Relaxed structures: amorphous SiO2/HfO2 with an oxide layer of 75% Ta and 25% Rb

Each slab has the added oxide between SiO2 below and HfO2 above. Learned potentials melted, quenched and relaxed it. DFT then relaxed only its middle, for up to 12 steps.

A slab (Hf24O112Rb2Si24Ta6), relaxed in r2SCAN:
168
Lattice="10.5 0 0 0 10.5 0 0 0 30" pbc="T T F"
O 3.967 4.629 5.285
O 3.258 1.998 5.521
O 1.226 3.705 5.577
O 4.621 7.228 5.618
Si 2.859 3.557 5.88
O 6.643 5.344 5.948
Si 5.016 5.669 6.032
O 9.648 1.973 6.349
O 9.304 4.615 6.328
O 6.356 9.007 6.283
O 3.869 9.921 6.337
O 8.404 7.239 6.386
O 8.76 9.915 6.51
Si 10.417 3.417 6.559
Si 4.815 8.59 6.552
Si 8.084 5.656 6.713
Si 3.644 0.997 6.767
Si 7.81 8.662 6.915
Si 8.967 0.831 7.298
O 5.014 1.647 7.356
O 2.965 3.715 7.492
O 4.716 5.544 7.61
O 2.458 1.23 7.91
O 7.546 1.38 7.856
O 0.539 3.223 8.078
O 4.599 8.04 8.082
O 8.011 5.58 8.342
O 2.336 6.853 8.266
Si 2.073 2.758 8.444
Si 6.07 1.26 8.503
Si 3.93 6.607 8.508
O 7.625 8.585 8.548
O 9.85 0.458 8.592
O 5.637 10.237 8.871
O 10.43 6.488 9.066
O 0.984 8.976 9.157
Si 1.23 7.39 9.329
Si 9.035 5.838 9.602
Si 6.574 9.157 9.619
O 5.788 2.134 9.794
Si 0.182 10.239 9.79
O 2.58 3.18 9.926
O 4.071 6.09 10.027
O 9.324 4.369 10.2
O 1.039 0.97 10.455
O 5.77 8.05 10.461
O 7.412 10.009 10.71
O 1.796 7.142 10.842
O 8.493 6.719 10.887
O 9.973 9.567 11.104
Si 3.139 6.39 11.322
Si 5.97 2.38 11.373
O 7.329 3.202 11.423
Si 3.052 3.431 11.452
Si 8.841 3.694 11.592
O 4.606 3.146 11.804
Si 0.778 1.681 11.918
O 9.956 2.594 11.885
O 2.783 4.954 11.973
Si 5.576 7.683 12.032
O 6.093 1.048 12.299
O 4.018 7.32 12.322
Si 7.023 10.225 12.257
O 2.102 2.491 12.361
Si 8.072 6.311 12.441
O 6.437 6.37 12.412
O 8.744 4.865 12.713
Si 9.966 9.833 12.717
O 6.084 9.009 12.835
O 0.485 0.549 13.011
O 8.407 10.22 13.095
O 8.469 7.216 13.696
O 10.495 8.666 13.683
O 7.826 2.442 14.026
Rb 3.699 4.296 15.12
Ta 9.533 7.902 15.19
O 9.967 4.57 15.324
Ta 8.388 3.338 15.421
Rb 6.538 0.29 15.529
O 6.866 4.678 15.551
O 10.021 1.875 15.703
O 3.837 1.636 15.881
O 9.303 9.571 16.034
O 0.393 6.966 16.072
O 1.573 10.151 16.129
O 8.158 7.136 16.373
Ta 10.445 0.528 16.795
O 7.764 2.382 16.89
Ta 3.123 0.442 16.982
Ta 10.496 5.253 17.002
O 4.582 9.651 16.98
O 1.593 4.361 17.14
Ta 6.902 5.817 17.061
O 5.353 6.835 17.173
O 8.682 4.708 17.499
O 1.445 1.44 17.752
O 9.554 1.174 18.462
O 6.451 4.308 18.532
Hf 4.808 8.408 18.52
O 3.65 1.555 18.722
O 10.424 6.584 18.728
O 10.324 9.273 18.689
O 2.886 9.544 18.714
Hf 8.4 2.92 18.8
O 3.558 4.182 18.824
O 7.341 6.643 18.829
O 6.858 9.185 18.786
Hf 1.821 3.127 18.888
O 10.384 3.788 18.893
O 3.191 7.058 18.885
O 6.712 1.673 19.077
Hf 8.588 8.193 19.198
Hf 5.104 2.942 19.338
Hf 1.477 8.172 19.306
Hf 10.213 0.37 20.319
Hf 3.415 5.626 20.341
O 4.912 9.656 20.263
Hf 6.728 0.155 20.35
Hf 3.199 0.297 20.382
O 8.445 4.379 20.401
Hf 10.289 5.341 20.407
Hf 6.77 5.544 20.415
O 1.665 4.466 20.494
O 1.53 1.714 20.581
O 8.563 9.646 20.61
O 5.135 6.905 20.696
O 1.444 9.638 20.721
O 8.681 1.723 20.788
O 5.121 4.343 20.786
O 8.699 6.957 20.842
O 4.957 1.619 20.901
O 1.506 6.916 20.858
O 3.317 0.536 22.475
O 6.814 0.538 22.473
O 10.313 0.535 22.47
O 3.317 5.786 22.474
O 6.81 5.787 22.475
O 10.315 5.785 22.471
O 3.318 3.063 22.666
O 6.812 3.064 22.668
O 10.317 3.061 22.666
O 3.318 8.312 22.667
O 6.813 8.314 22.665
O 10.315 8.313 22.666
Hf 1.567 1.947 22.954
Hf 5.065 1.946 22.958
Hf 8.564 1.947 22.955
Hf 1.565 7.198 22.952
Hf 5.066 7.196 22.956
Hf 8.564 7.198 22.955
Hf 3.317 4.532 24.057
Hf 6.814 4.532 24.059
Hf 10.317 4.533 24.054
Hf 3.318 9.782 24.058
Hf 6.816 9.783 24.057
Hf 10.316 9.785 24.055
O 1.562 0.578 24.427
O 5.069 0.577 24.433
O 8.567 0.577 24.43
O 1.563 5.827 24.424
O 5.065 5.825 24.431
O 8.567 5.824 24.425
O 1.568 3.385 24.481
O 5.064 3.382 24.488
O 8.565 3.383 24.481
O 1.568 8.637 24.479
O 5.066 8.634 24.484
O 8.564 8.635 24.481

A slab (Hf24O112Rb2Si24Ta6), relaxed in r2SCAN:
168
Lattice="10.5 0 0 0 10.5 0 0 0 30" pbc="T T F"
O 2.502 4.258 5.265
O 5.231 5.897 5.487
O 10.445 3.09 5.683
Si 3.899 4.96 5.914
O 7.493 2.953 6.109
O 7.966 6.501 6.144
O 4.702 3.563 6.242
Si 1.437 3.488 6.278
Si 9.06 3.06 6.624
Si 6.396 6.218 6.631
O 0.376 6.528 6.656
O 2.119 2.193 6.942
O 3.147 6.063 6.887
Si 6.14 3.351 6.991
Si 9.309 6.097 7.026
O 9.16 4.525 7.268
O 5.918 7.503 7.487
O 1.319 4.409 7.638
O 6.425 4.864 7.568
Si 1.668 5.991 7.577
O 9.197 1.808 7.657
O 5.834 2.175 8.061
O 5.696 10.062 8.225
O 3.481 0.656 8.307
Si 2.323 1.757 8.494
O 9.209 6.753 8.475
Si 6.169 8.598 8.646
Si 5.029 0.92 8.725
O 7.749 8.847 8.837
O 0.892 1.212 9.016
Si 9.854 1.72 9.139
O 1.892 6.64 9.057
O 2.899 2.988 9.377
Si 8.873 7.907 9.496
O 9.892 3.159 9.844
O 10.153 8.833 9.809
O 5.53 8.22 10.08
O 5.14 4.257 10.204
O 9.246 0.722 10.259
O 4.999 1.162 10.312
Si 3.62 3.774 10.584
O 7.902 4.598 10.592
Si 1.547 6.119 10.578
O 0.078 5.421 10.803
Si 9.456 4.236 10.949
O 8.439 7.269 10.927
O 2.685 5.037 10.995
Si 9.994 9.971 10.962
Si 6.45 4.183 11.19
O 3.436 9.333 11.22
O 1.639 7.44 11.486
Si 4.97 8.866 11.459
O 0.976 10.102 11.599
O 6.54 2.69 11.801
O 3.719 2.79 11.874
Si 2.059 8.924 11.963
O 5.793 10.11 12.113
O 8.993 9.47 12.153
Ta 5.095 1.452 12.252
O 6.1 5.269 12.355
Si 8.73 7.885 12.403
O 9.473 3.616 12.476
O 4.907 7.615 12.497
Si 6.047 6.678 13.137
O 10.017 7.302 13.169
O 7.416 7.532 13.25
O 3.771 0.618 13.554
O 2.244 8.92 13.571
Rb 1.836 2.731 13.825
O 5.461 2.406 14.067
Si 9.072 3.854 14.06
O 7.532 4.135 14.332
O 9.96 5.099 14.52
O 1.658 6.29 14.541
Si 0.069 6.579 14.514
O 5.692 6.212 14.64
Ta 3.498 9.7 14.796
Ta 5.671 4.044 14.923
O 5.333 9.275 14.885
O 9.574 2.63 15.05
O 3.769 4.497 14.959
Rb 7.305 0.686 15.551
O 3.52 7.824 15.682
O 10.162 7.45 15.79
Ta 3.021 6.01 15.858
Hf 5.659 7.755 16.266
O 2.615 10.432 16.302
O 1.482 3.31 16.494
O 7.58 7.402 16.482
O 5.875 3.643 16.668
Ta 10.267 3.082 16.865
Si 9.066 7.884 16.905
O 9.055 9.508 16.979
O 9.238 4.624 17.128
O 4.793 6.057 17.078
O 2.016 5.815 17.365
O 5.471 9.319 17.491
O 10.071 1.57 18.044
Hf 2.296 10.231 18.311
O 9.484 7.203 18.368
O 7.178 0.925 18.641
Hf 5.525 4.653 18.555
O 3.221 8.551 18.595
O 3.798 3.439 18.66
O 4.083 0.635 18.817
O 7.354 3.637 18.798
O 0.332 3.964 18.94
O 0.474 9.443 18.869
Hf 9.103 10.288 18.854
Hf 2.287 4.805 19.082
Hf 8.848 5.045 19.072
O 7.443 9.04 19.056
Ta 5.79 10.157 19.133
O 6.942 6.074 19.203
O 4.11 5.805 19.617
O 1.885 1.243 19.776
O 1.718 6.417 20.14
Hf 0.27 7.822 20.211
Hf 3.844 2.166 20.251
Hf 7.309 2.298 20.288
Hf 0.268 2.383 20.256
Hf 3.525 7.601 20.271
O 9.121 1.176 20.423
Hf 7.564 7.569 20.355
O 5.523 3.581 20.628
O 9.202 6.396 20.635
O 5.444 8.686 20.559
O 5.637 1.02 20.654
O 8.995 3.691 20.737
O 2.13 3.565 20.778
O 9.135 8.997 20.754
O 2.002 8.877 20.857
O 0.291 2.487 22.398
O 3.789 2.487 22.398
O 7.291 2.49 22.397
O 0.292 7.737 22.4
O 3.79 7.737 22.401
O 7.294 7.739 22.4
O 0.297 5.014 22.595
O 3.796 5.014 22.594
O 7.296 5.016 22.592
O 0.295 10.263 22.594
O 3.795 10.263 22.594
O 7.295 10.264 22.591
Hf 2.045 3.899 22.884
Hf 5.546 3.9 22.882
Hf 9.046 3.901 22.882
Hf 2.045 9.149 22.886
Hf 5.545 9.151 22.883
Hf 9.045 9.15 22.884
Hf 0.295 1.236 23.982
Hf 3.796 1.236 23.982
Hf 7.296 1.237 23.98
Hf 0.297 6.485 23.984
Hf 3.797 6.484 23.984
Hf 7.297 6.485 23.983
O 2.046 0.088 24.408
O 5.547 0.089 24.407
O 9.045 0.089 24.408
O 2.042 2.529 24.357
O 5.543 2.53 24.353
O 9.043 2.53 24.353
O 2.048 5.337 24.409
O 5.548 5.339 24.408
O 9.047 5.339 24.408
O 2.042 7.779 24.359
O 5.543 7.78 24.356
O 9.045 7.78 24.357

A slab (Hf24O112Rb2Si24Ta6), relaxed in r2SCAN:
168
Lattice="10.5 0 0 0 10.5 0 0 0 30" pbc="T T F"
O 4.016 4.548 5.485
O 1.372 5.433 5.604
O 9.2 5.596 5.557
O 5.059 8.904 5.566
O 6.581 5.103 5.691
O 3.246 7.139 5.664
O 7.426 7.683 5.73
O 5.934 2.507 5.849
O 7.062 10.428 5.803
O 2.529 9.743 5.943
O 8.515 2.015 5.952
O 0.161 3.307 6.125
Si 2.9 5.617 6.072
Si 7.759 6.128 6.139
Si 5.436 4.038 6.156
Si 3.629 8.592 6.236
Si 6.535 8.962 6.232
O 0.315 0.647 6.255
Si 0.003 4.905 6.278
Si 7.073 1.446 6.382
Si 9.963 1.967 6.655
Si 1.467 10.311 7.028
O 2.956 5.472 7.697
O 0.84 8.974 7.746
O 5.168 4.098 7.771
O 7.894 6.068 7.75
O 10.377 5.223 7.877
O 3.792 8.636 7.872
O 6.391 8.9 7.871
O 7.075 1.338 8.001
O 2.117 0.875 8.101
O 5.305 6.587 8.231
O 8.889 9.976 8.239
O 9.82 1.981 8.275
Si 4.356 5.309 8.496
O 4.625 1.343 8.58
Si 5.158 8.145 8.613
Si 9.157 5.873 8.73
Si 10.07 8.93 8.728
Si 3.103 1.542 9.135
O 2.671 3.094 9.116
O 9.632 7.449 9.068
Si 9.492 0.679 9.206
Si 6.087 1.366 9.324
O 0.031 10.03 9.893
O 3.917 5.08 10.059
O 6.185 10.498 10.148
O 1.233 5.03 10.213
O 9.109 5.311 10.231
O 5.065 8.248 10.203
Si 2.587 4.162 10.316
O 8.884 1.383 10.485
O 6.33 2.471 10.507
O 2.712 0.999 10.625
Si 10.421 4.968 11.162
Si 5.598 9.431 11.197
O 2.454 3.334 11.721
O 9.991 3.561 11.74
Si 9.502 2.043 11.828
Si 2.095 1.746 11.961
Rb 1.509 8.875 12.026
O 0.478 1.36 12.135
O 6.902 9.03 12.061
Si 6.597 2.503 12.175
O 4.353 9.77 12.164
O 0.407 5.88 12.415
O 6.508 4.104 12.508
O 8.13 2.037 12.683
O 5.575 1.525 12.953
O 6.313 6.839 13.214
O 2.809 1.181 13.258
Si 6.768 8.393 13.554
Ta 4.377 0.216 13.957
Ta 7.118 5.246 13.978
O 8.967 5.407 13.972
Si 10.487 6.034 14
O 0.015 7.637 14.176
O 8.161 8.418 14.331
O 5.631 9.262 14.346
O 6.792 3.626 14.969
Rb 3.781 6.688 14.995
O 2.99 9.862 15.122
O 0.872 5.419 15.201
O 4.833 1.328 15.496
O 6.632 6.079 15.597
Ta 9.552 8.341 15.755
O 10.04 10.239 16.077
Ta 5.886 2.651 16.251
O 7.59 1.552 16.38
O 4.581 3.996 16.614
O 0.851 8.14 16.598
Hf 1.766 9.958 16.668
O 9.193 6.775 16.787
O 7.923 8.971 16.832
O 5.146 7.8 17.087
O 1.432 1.374 17.188
Ta 8.54 0.315 17.349
Hf 0.941 5.8 17.263
Hf 7.011 7.051 17.263
O 2.651 6.696 17.648
O 2.152 4.161 17.94
O 10.247 4.024 18.079
O 5.867 2.647 18.204
O 7.032 5.324 18.315
O 2.912 9.643 18.352
O 9.576 1.519 18.515
O 7.062 0.188 18.61
Ta 1.112 2.572 18.611
Hf 4.106 3.946 18.589
Hf 4.034 7.676 18.639
O 9.709 9.459 18.705
O 3.081 2.218 19.171
O 0.31 6.308 19.173
O 6.368 7.711 19.325
O 4.516 5.838 19.392
Hf 9.688 4.698 19.912
O 1.153 1.019 20.03
Hf 6.534 2.227 20.032
Hf 9.88 7.869 19.951
Hf 3.099 0.271 20.077
Hf 6.517 5.702 20.147
Hf 6.398 9.639 20.14
Hf 9.759 0.316 20.246
O 5.065 0.831 20.268
O 0.742 3.548 20.448
O 8.493 6.378 20.375
O 5.133 3.678 20.475
O 7.905 3.813 20.494
O 4.397 8.927 20.463
O 0.903 8.903 20.658
O 8.28 9.031 20.685
O 8.015 1.127 20.781
O 2.87 4.964 22.221
O 6.372 4.965 22.22
O 9.87 4.964 22.22
O 2.869 10.217 22.233
O 6.372 10.215 22.23
O 9.868 10.216 22.235
O 2.87 2.436 22.42
O 6.367 2.437 22.421
O 9.868 2.437 22.421
O 2.87 7.69 22.425
O 6.369 7.689 22.424
O 9.87 7.689 22.425
Hf 4.619 3.55 22.704
Hf 1.12 3.551 22.702
Hf 8.118 3.551 22.703
Hf 1.12 8.804 22.717
Hf 4.62 8.802 22.715
Hf 8.119 8.803 22.716
Hf 2.869 0.967 23.815
Hf 6.369 0.965 23.814
Hf 9.868 0.969 23.816
Hf 2.869 6.212 23.807
Hf 6.369 6.212 23.807
Hf 9.869 6.211 23.807
O 1.119 2.112 24.232
O 4.617 2.11 24.235
O 8.117 2.112 24.233
O 1.119 4.916 24.177
O 4.62 4.916 24.177
O 8.122 4.917 24.177
O 1.119 7.356 24.236
O 4.618 7.356 24.237
O 8.117 7.357 24.235
O 1.12 10.17 24.192
O 4.623 10.168 24.189
O 8.117 10.17 24.191

A slab (Hf24O112Rb2Si24Ta6), relaxed in r2SCAN:
168
Lattice="10.5 0 0 0 10.5 0 0 0 30" pbc="T T F"
O 6.726 3.791 5.249
O 4.233 2.712 5.319
O 1.91 1.123 5.709
O 9.252 4.657 5.746
Si 5.255 3.833 5.935
O 4.84 5.424 5.913
O 0.233 6.815 6.063
O 0.331 9.541 6.084
Si 3.357 1.663 6.236
Si 7.985 3.82 6.277
O 4.16 0.255 6.463
O 8.543 8.26 6.538
O 8.288 2.269 6.596
Si 10.364 5.351 6.701
Si 10.164 8.204 6.698
Si 1.011 0.326 6.81
O 1.026 4.237 6.844
O 6.202 9.382 6.937
O 4.175 7.852 7.069
Si 4.406 6.244 7.279
Si 4.647 9.438 7.316
O 10.489 1.35 7.516
O 2.946 2.609 7.517
O 5.408 3.419 7.531
Si 7.622 9.087 7.591
O 7.623 4.59 7.668
O 3.037 5.492 7.67
Si 8.918 1.454 7.834
Si 2.288 4.052 7.845
O 8.337 10.475 7.928
O 1.908 10.267 8.035
O 9.9 5.67 8.233
O 10.433 8.205 8.312
Si 6.268 4.406 8.521
O 5.475 5.844 8.488
O 4.267 9.809 8.858
O 7.386 8.302 8.976
O 8.599 2.178 9.232
Si 10.288 6.881 9.239
Si 2.771 10.151 9.394
O 2.121 4.128 9.48
O 1.332 6.657 9.652
O 6.594 3.708 9.965
O 2.832 0.979 10.342
Si 2.177 5.492 10.391
O 9.121 7.047 10.387
O 2.185 8.987 10.368
Si 7.682 2.59 10.482
Si 7.692 7.876 10.49
O 3.696 6.001 10.855
O 6.38 7.065 11.065
O 6.983 1.258 11.162
O 7.984 9.238 11.342
O 0.51 1.428 11.42
O 8.779 3.109 11.562
O 1.141 5.256 11.62
Si 4.856 6.884 11.714
Si 2.072 1.137 11.774
O 4.24 8.404 11.849
Si 2.65 8.742 11.915
Si 7.671 0.115 12.128
Si 9.843 2.128 12.319
O 2.33 10.209 12.599
O 2.554 2.379 12.707
O 1.975 7.504 12.745
O 8.968 0.833 12.808
Si 1.251 6.023 13.048
O 5.008 6.293 13.202
O 6.795 10.162 13.427
O 0.072 2.983 13.464
Si 1.655 3.236 13.829
O 2.048 4.81 13.797
O 10.438 6.406 13.872
Rb 4.897 2.233 14.933
O 6.565 4.823 14.998
O 8.496 7.926 14.996
Ta 7.117 9.118 15.002
O 1.948 2.611 15.242
Ta 5.297 6.168 15.174
O 5.527 8.204 15.152
O 3.838 5.182 15.66
Ta 9.97 6.605 15.808
Rb 2.272 8.939 15.892
O 1.205 5.802 16.179
O 7.425 10.372 16.314
O 8.105 2.96 16.452
O 0.116 1.012 16.605
O 8.867 5.448 16.638
O 3.188 0.725 16.743
Ta 7.042 4.522 16.971
O 6.11 6.353 16.969
Hf 8.728 1.277 17.053
Ta 1.867 1.853 17.086
O 10.372 7.772 17.149
O 5.543 3.489 17.269
Ta 2.696 5.463 17.333
O 3.597 7.133 17.418
O 2.545 3.56 17.621
O 9.158 1.471 18.914
O 7.056 4.81 18.889
O 4.13 5.234 18.947
O 1.474 5.8 18.869
O 1.403 1.473 18.98
Hf 4.98 7.291 19.016
O 6.581 1.717 19.147
O 6.457 8.848 19.056
O 3.991 9.055 19.065
O 4.065 1.787 19.196
O 1.307 8.997 19.195
O 9.267 8.985 19.187
Hf 0.124 7.363 19.259
Hf 5.233 3.434 19.368
Hf 5.205 0.118 19.587
Hf 10.461 0.067 19.674
O 9.013 6.79 20.327
Hf 2.558 5.262 20.65
O 3.727 7.093 20.629
Hf 7.772 8.727 20.577
Hf 2.581 1.935 20.668
Hf 7.955 1.864 20.666
O 8.983 3.567 20.707
Hf 7.887 5.169 20.724
Hf 2.684 8.887 20.688
O 3.797 3.635 20.845
O 3.777 0.12 21.034
O 6.494 7.016 20.963
O 9.017 0.126 21.068
O 1.344 3.613 21.092
O 6.426 3.553 21.097
O 1.186 7.135 21.078
O 6.495 10.474 21.124
O 1.266 0.134 21.189
O 2.378 1.83 22.771
O 7.628 1.832 22.77
O 2.376 5.32 22.772
O 7.627 5.322 22.772
O 2.374 8.821 22.768
O 7.624 8.826 22.767
O 5.101 1.823 22.971
O 10.349 1.824 22.965
O 5.098 5.32 22.972
O 10.348 5.323 22.968
O 5.096 8.819 22.965
O 10.347 8.824 22.959
Hf 0.962 0.074 23.251
Hf 6.21 0.07 23.253
Hf 0.965 3.573 23.255
Hf 6.215 3.572 23.259
Hf 0.961 7.073 23.252
Hf 6.21 7.07 23.255
Hf 3.626 1.82 24.358
Hf 8.876 1.822 24.355
Hf 3.624 5.318 24.36
Hf 8.876 5.323 24.358
Hf 3.623 8.816 24.356
Hf 8.875 8.822 24.351
O 2.328 0.074 24.725
O 7.579 0.076 24.724
O 2.331 3.573 24.733
O 7.582 3.576 24.734
O 2.327 7.07 24.727
O 7.58 7.077 24.726
O 4.768 0.065 24.778
O 10.02 0.07 24.776
O 4.774 3.568 24.784
O 10.024 3.571 24.778
O 4.769 7.07 24.782
O 10.02 7.076 24.777

A slab (Hf24O112Rb2Si24Ta6), relaxed in r2SCAN:
168
Lattice="10.5 0 0 0 10.5 0 0 0 30" pbc="T T F"
O 2.177 1.953 5.127
O 4.917 3.121 5.389
O 10.025 1.533 5.545
O 7.594 2.522 5.641
O 1.139 9.95 5.647
O 7.888 10.375 5.774
Si 1.027 1.058 5.905
Si 3.613 2.255 5.9
O 4.228 0.771 6.074
Si 8.544 1.323 6.19
Si 6.32 3.353 6.226
O 6.665 4.953 6.233
O 7.317 7.693 6.171
O 0.892 7.412 6.386
O 9.104 5.886 6.506
O 3.289 8.769 6.525
O 0.946 4.78 6.728
Si 1.653 8.799 6.694
Si 7.544 6.204 6.814
Si 7.343 9.203 6.774
Si 0.102 6.146 7.035
Si 4.272 9.977 7.043
O 3.107 3.1 7.2
O 5.803 9.532 7.166
O 1.308 1.248 7.511
O 6.145 2.661 7.704
Si 2.081 4.221 7.735
O 8.712 1.345 7.834
O 3.034 5.487 8.091
O 8.376 9.32 8.054
O 1.35 9.315 8.236
O 3.615 0.023 8.428
O 7.179 6.339 8.392
Si 2.012 0.276 8.622
O 10.498 6.438 8.615
Si 8.544 0.18 8.958
O 1.413 3.764 9.137
O 5.115 4.393 9.098
Si 5.834 2.981 9.284
Si 3.984 5.459 9.373
O 4.698 6.877 9.494
Si 6.32 6.871 9.659
O 7.24 0.345 9.901
O 6.457 8.438 9.923
O 1.826 0.973 10.021
O 8.966 4.772 10.011
O 9.707 0.122 10.123
O 4.883 1.972 10.131
Si 9.939 6.042 10.067
O 7.072 3.236 10.279
Si 1.711 4.349 10.618
O 3.179 5.024 10.707
O 9.138 7.248 10.747
O 6.684 5.876 10.876
Si 6.718 9.674 10.905
Si 7.682 4.557 10.998
O 0.705 5.563 10.979
Si 1.941 1.52 11.526
O 1.59 3.1 11.621
O 5.466 10.358 11.642
Si 4.884 1.387 11.662
Si 9.927 0.027 11.754
O 7.638 9.004 12.048
O 3.357 1.151 12.13
Si 8.896 7.957 12.207
O 10.143 8.997 12.235
O 0.839 0.668 12.308
O 8.053 4.478 12.535
O 8.978 0.91 12.731
O 5.546 2.336 12.756
Rb 4.209 8.023 12.83
O 8.789 6.922 13.401
Rb 0.502 5.002 13.672
O 2.707 6.363 14.205
Si 5.216 2.967 14.257
O 6.062 4.34 14.338
Ta 7.626 5.422 14.277
Ta 10.041 1.166 14.397
O 6.312 7.072 14.417
O 3.635 3.223 14.468
O 0.978 2.355 14.565
O 10.343 9.969 15.001
O 8.909 4.566 15.153
O 5.752 1.962 15.407
O 9.004 1.887 15.672
O 2.524 8.748 15.661
Ta 2.466 6.825 15.891
O 5.092 9.267 15.874
Hf 2.361 2.95 15.988
O 0.519 7.056 16.068
Ta 6.28 7.807 16.136
O 7.917 8.713 16.107
O 2.625 1.013 16.291
O 7.324 6.034 16.372
Hf 9.875 8.622 16.526
O 2.177 4.94 16.613
O 4.33 6.624 16.689
Ta 3.491 9.962 16.717
Hf 5.864 2.273 17.344
O 4.16 3.386 17.306
O 0.619 3.137 17.357
Hf 9.115 2.74 17.526
O 7.339 3.726 17.456
O 7.641 1.193 17.694
O 0.114 10.013 17.725
O 4.804 0.561 17.764
Hf 3.96 5.195 18.233
Ta 7.586 5.622 18.198
O 9.229 7.281 18.165
O 6.417 7.484 18.156
O 2.244 6.717 18.261
Hf 0.903 5.029 18.366
O 2.972 9.377 18.442
O 9.315 4.666 18.533
O 5.891 5.086 18.879
O 2.418 4.269 19.285
O 9.475 1.838 19.442
Hf 0.522 0.304 19.49
Hf 7.615 0.553 19.545
O 5.864 1.877 19.646
Hf 4.252 0.223 19.68
O 2.365 1.244 19.741
O 6.193 9.669 19.767
O 9 9.671 19.902
Hf 2.446 7.744 19.99
Hf 5.78 7.72 20.056
Hf 9.558 7.767 20.051
O 0.611 6.274 20.226
O 4.125 6.352 20.169
O 7.701 6.559 20.239
O 0.854 8.929 20.254
O 4.057 8.86 20.578
O 0.635 3.648 21.204
O 4.169 3.672 21.237
O 7.677 3.735 21.153
O 0.473 1.117 21.451
O 4.221 1.179 21.474
O 7.695 1.237 21.473
Hf 2.412 2.66 21.475
Hf 5.916 2.713 21.622
Hf 9.41 2.689 21.664
O 2.39 7.111 22.037
O 5.892 7.111 22.032
O 9.405 7.107 22.036
Hf 0.662 5.574 22.235
Hf 4.162 5.577 22.234
Hf 7.667 5.575 22.234
O 2.411 4.588 22.733
O 5.912 4.591 22.731
O 9.411 4.584 22.741
O 2.395 9.682 22.714
O 5.901 9.683 22.702
O 9.395 9.678 22.716
Hf 0.641 0.28 23.261
Hf 4.143 0.283 23.251
Hf 7.644 0.282 23.262
O 2.401 1.618 23.416
O 5.9 1.618 23.418
O 9.402 1.614 23.434
Hf 2.398 8.014 23.843
Hf 5.899 8.019 23.837
Hf 9.401 8.01 23.844
O 0.652 6.76 23.981
O 4.152 6.763 23.975
O 7.652 6.765 23.972
O 0.647 9.2 24.562
O 4.154 9.205 24.554
O 7.641 9.203 24.562
